Relaxed crystal structures

SrAg2Al (Pnma), relaxed in r2SCAN:
{"group": "Pnma", "cell": {"a": 7.986, "b": 7.223, "c": 6.374}, "sites": [["Sr", "4c", 0.024, 0.25, 0.1477], ["Ag", "8d", 0.1689, 0.0564, 0.5827], ["Al", "4c", 0.3657, 0.25, 0.8475]]}

TiNb2Al (F-43m), relaxed in r2SCAN:
{"group": "F-43m", "cell": {"a": 6.498}, "sites": [["Al", "4a", 0, 0, 0], ["Nb", "4b", 0.5, 0.5, 0.5], ["Nb", "4c", 0.25, 0.25, 0.25], ["Ti", "4d", 0.75, 0.75, 0.75]]}

TiNb2Al (Fm-3m), relaxed in r2SCAN:
{"group": "Fm-3m", "cell": {"a": 6.511}, "sites": [["Al", "4a", 0, 0, 0], ["Ti", "4b", 0.5, 0.5, 0.5], ["Nb", "8c", 0.25, 0.25, 0.25]]}

TiV2Al (F-43m), relaxed in r2SCAN:
{"group": "F-43m", "cell": {"a": 6.24}, "sites": [["Al", "4a", 0, 0, 0], ["V", "4b", 0.5, 0.5, 0.5], ["V", "4c", 0.25, 0.25, 0.25], ["Ti", "4d", 0.75, 0.75, 0.75]]}

TiV2Al (F-43m), relaxed in PBEsol:
{"group": "F-43m", "cell": {"a": 6.112}, "sites": [["Al", "4a", 0, 0, 0], ["V", "4b", 0.5, 0.5, 0.5], ["V", "4c", 0.25, 0.25, 0.25], ["Ti", "4d", 0.75, 0.75, 0.75]]}

NaPd2Al (Fm-3m), relaxed in r2SCAN:
{"group": "Fm-3m", "cell": {"a": 6.24}, "sites": [["Na", "4b", 0.5, 0.5, 0.5], ["Pd", "8c", 0.25, 0.25, 0.25], ["Al", "4a", 0, 0, 0]]}

NaPd2Al (P4/mmm), relaxed in r2SCAN:
{"group": "P4/mmm", "cell": {"a": 2.938, "c": 7.582}, "sites": [["Na", "1a", 0, 0, 0], ["Pd", "2h", 0.5, 0.5, 0.3009], ["Al", "1b", 0, 0, 0.5]]}

TiNb2Al (R-3m), relaxed in r2SCAN:
{"group": "R-3m", "cell": {"a": 4.586, "c": 22.579}, "sites": [["Nb", "3a", 0, 0, 0], ["Nb", "3b", 0, 0, 0.5], ["Nb", "6c", 0, 0, 0.1254], ["Al", "6c", 0, 0, 0.2512], ["Ti", "6c", 0, 0, 0.3744]]}

Ni2AlSi (Fm-3m), relaxed in PBEsol:
{"group": "Fm-3m", "cell": {"a": 5.632}, "sites": [["Si", "4b", 0.5, 0.5, 0.5], ["Ni", "8c", 0.25, 0.25, 0.25], ["Al", "4a", 0, 0, 0]]}

MgNi2Al (Fm-3m), relaxed in PBEsol:
{"group": "Fm-3m", "cell": {"a": 5.85}, "sites": [["Mg", "4b", 0.5, 0.5, 0.5], ["Ni", "8c", 0.25, 0.25, 0.25], ["Al", "4a", 0, 0, 0]]}

Ti2RuAl (P4/mmm), relaxed in PBEsol:
{"group": "P4/mmm", "cell": {"a": 3.113, "c": 6.148}, "sites": [["Ru", "1a", 0, 0, 0], ["Ti", "2h", 0.5, 0.5, 0.2352], ["Al", "1b", 0, 0, 0.5]]}

Zr2MoAl (Fm-3m), relaxed in r2SCAN:
{"group": "Fm-3m", "cell": {"a": 6.74}, "sites": [["Al", "4a", 0, 0, 0], ["Mo", "4b", 0.5, 0.5, 0.5], ["Zr", "8c", 0.25, 0.25, 0.25]]}
